Relaxed structures: P63/mmc V2GaC(10-10) on F-43m ZnTe(110)

2 cells of V2GaC(10-10) on 3 of ZnTe(110), with [1-210] along [001]; the film is strained by +4.5% and +1.2% in the plane and −0.9% along its normal. The learned potential PET-MAD placed the film on the substrate, for up to three pairs of terminations. DFT then relaxed up to 6 Å on each side of the interface, with the rest of the substrate held and the rest of the film rigid, and the same atoms of each slab alone.

The interface (20 C, 20 Ga, 27 Te, 40 V and 27 Zn atoms), relaxed in r2SCAN+rVV10:
134
Lattice="0 6.0853 0 -12.909 0 0 0 0 44.8" pbc="T T F"
Te -10.761 4.4 6.799
Te -6.458 4.4 6.799
Te -2.155 4.4 6.799
Zn -8.611 5.62 7.528
Zn -4.308 5.62 7.528
Zn -0.005 5.62 7.528
Zn -10.759 3.059 9.06
Zn -6.456 3.059 9.06
Zn -2.153 3.059 9.06
Te -8.609 1.528 9.165
Te -4.306 1.528 9.165
Te -0.003 1.528 9.165
Te -10.757 4.547 11.268
Te -6.454 4.547 11.268
Te -2.151 4.547 11.268
Zn -8.605 6.075 11.312
Zn -4.302 6.075 11.312
Zn 0.001 6.075 11.312
Te -8.606 1.521 13.435
Te -4.303 1.521 13.435
Te 0 1.521 13.435
Zn -10.758 3.043 13.435
Zn -6.455 3.043 13.435
Zn -2.151 3.043 13.435
Zn -8.606 0 15.586
Zn -4.303 0 15.586
Zn 0 0 15.586
Te -10.758 4.564 15.586
Te -6.455 4.564 15.586
Te -2.151 4.564 15.586
Te -8.606 1.521 17.738
Te -4.303 1.521 17.738
Te 0 1.521 17.738
Zn -10.758 3.043 17.738
Zn -6.455 3.043 17.738
Zn -2.151 3.043 17.738
Te -6.525 4.612 19.801
Te -2.075 4.611 19.801
Zn -4.3 5.982 19.789
Zn -12.792 0.074 19.979
Zn -8.716 0.075 19.98
Te -10.754 4.522 19.979
Zn -6.5 2.801 21.653
Zn -2.094 2.8 21.654
Te -4.297 1.425 21.896
Te -12.793 1.563 22.209
Te -8.709 1.563 22.21
Zn -10.75 3.39 22.424
Te -6.633 4.37 23.804
Te -1.953 4.37 23.805
Zn -4.294 5.714 23.852
Zn -8.473 0.378 24.652
Zn -0.108 0.379 24.651
Te -10.746 4.926 24.681
Ga -4.289 1.464 25.493
V -6.507 2.772 26.041
V -2.072 2.771 26.042
Ga -4.289 4.084 26.054
V -6.306 5.752 26.118
V -2.272 5.752 26.119
C -7.657 1.189 26.533
C -0.921 1.189 26.533
C -7.599 4.249 26.727
C -0.978 4.248 26.726
V -12.889 5.737 27.534
V -8.597 5.738 27.535
V -12.888 2.709 27.554
V -8.598 2.709 27.555
Ga -4.289 5.904 27.872
Ga -4.288 2.587 28.067
Ga -10.743 1.192 28.259
Ga -10.743 4.226 28.29
V -6.496 1.178 28.396
V -2.08 1.176 28.396
V -6.413 4.223 28.44
V -2.164 4.222 28.44
C -7.563 2.712 29.231
C -1.014 2.711 29.231
C -7.566 5.743 29.228
C -1.01 5.741 29.228
V -12.857 1.185 30.062
V -8.629 1.187 30.062
V -12.862 4.228 30.061
V -8.623 4.23 30.061
Ga -4.288 4.264 30.184
Ga -4.288 1.146 30.251
Ga -10.743 2.702 30.815
Ga -10.743 5.75 30.829
V -6.417 2.706 30.865
V -2.158 2.703 30.865
V -2.144 5.749 30.866
V -6.432 5.752 30.865
C -7.516 1.187 31.72
C -1.06 1.182 31.721
C -7.516 4.229 31.72
C -1.06 4.225 31.721
V -12.889 2.705 32.533
V -8.596 2.707 32.533
V -12.889 5.748 32.533
V -8.596 5.749 32.533
Ga -4.287 2.71 32.601
Ga -4.287 5.753 32.601
Ga -10.74 1.187 33.328
Ga -10.74 4.23 33.328
V -6.403 1.186 33.366
V -2.173 1.183 33.366
V -6.403 4.228 33.366
V -2.173 4.225 33.366
C -7.477 2.708 34.179
C -1.1 2.705 34.18
C -1.1 5.748 34.18
C -7.477 5.751 34.179
V -12.87 1.183 34.986
V -8.615 1.185 34.989
V -12.87 4.226 34.986
V -8.615 4.228 34.989
Ga -4.289 1.188 35.194
Ga -4.289 4.23 35.194
Ga -10.741 2.707 35.678
Ga -10.741 5.75 35.678
V -6.467 2.706 35.861
V -2.108 2.704 35.864
V -6.467 5.749 35.861
V -2.108 5.747 35.864
C -7.45 1.186 36.769
C -1.122 1.185 36.768
C -7.45 4.229 36.769
C -1.122 4.227 36.768
V -12.815 2.706 37.232
V -8.67 2.708 37.231
V -12.815 5.749 37.232
V -8.67 5.751 37.231
Ga -10.744 1.187 38.021
Ga -10.744 4.23 38.021

The strained slab of P63/mmc V2GaC(10-10) alone (20 C, 20 Ga and 40 V atoms), relaxed in r2SCAN+rVV10:
80
Lattice="0 6.0853 0 -12.909 0 0 0 0 25.92" pbc="T T F"
Ga -4.285 1.165 6.6
Ga -4.285 4.207 6.6
V -6.344 2.687 7.447
V -2.228 2.685 7.447
V -6.344 5.73 7.446
V -2.228 5.728 7.447
C -7.576 1.165 7.888
C -0.996 1.164 7.888
C -7.576 4.208 7.888
C -0.996 4.207 7.888
V -8.555 2.686 8.798
V -0.016 2.685 8.798
V -8.555 5.728 8.798
V -0.016 5.728 8.798
Ga -4.286 2.685 9.046
Ga -4.286 5.728 9.046
Ga -10.74 1.164 9.47
Ga -10.74 4.207 9.47
V -6.422 1.164 9.694
V -2.151 1.163 9.694
V -6.422 4.206 9.694
V -2.151 4.206 9.694
C -7.554 2.686 10.491
C -1.018 2.684 10.492
C -7.554 5.729 10.491
C -1.018 5.727 10.492
V -12.856 1.163 11.304
V -8.625 1.165 11.304
V -12.856 4.206 11.304
V -8.625 4.208 11.304
Ga -4.286 1.164 11.382
Ga -4.286 4.207 11.382
Ga -10.741 2.685 12.055
V -6.416 2.687 12.12
V -2.156 2.683 12.12
Ga -10.741 5.728 12.055
V -6.416 5.729 12.12
V -2.156 5.726 12.12
C -7.514 1.166 12.962
C -1.059 1.161 12.964
C -7.514 4.208 12.962
C -1.059 4.204 12.964
V -12.887 2.684 13.775
V -8.594 2.686 13.776
Ga -4.286 2.689 13.843
V -12.887 5.727 13.775
V -8.594 5.728 13.776
Ga -4.286 5.732 13.843
Ga -10.739 1.166 14.57
V -6.401 1.165 14.609
V -2.171 1.162 14.609
Ga -10.739 4.209 14.57
V -6.401 4.207 14.609
V -2.171 4.204 14.609
C -7.475 2.687 15.422
C -1.098 2.684 15.422
C -7.475 5.73 15.422
C -1.098 5.727 15.422
V -12.868 1.162 16.229
V -8.613 1.165 16.231
V -12.868 4.205 16.229
V -8.613 4.207 16.231
Ga -4.287 1.167 16.436
Ga -4.287 4.209 16.436
Ga -10.739 2.686 16.92
Ga -10.739 5.729 16.92
V -6.465 2.685 17.104
V -2.106 2.683 17.106
V -6.465 5.728 17.104
V -2.106 5.726 17.106
C -7.449 1.165 18.011
C -1.12 1.163 18.011
C -7.449 4.208 18.011
C -1.12 4.206 18.011
V -12.813 2.685 18.474
V -8.668 2.687 18.474
V -12.813 5.728 18.474
V -8.668 5.73 18.474
Ga -10.742 1.166 19.264
Ga -10.742 4.209 19.264
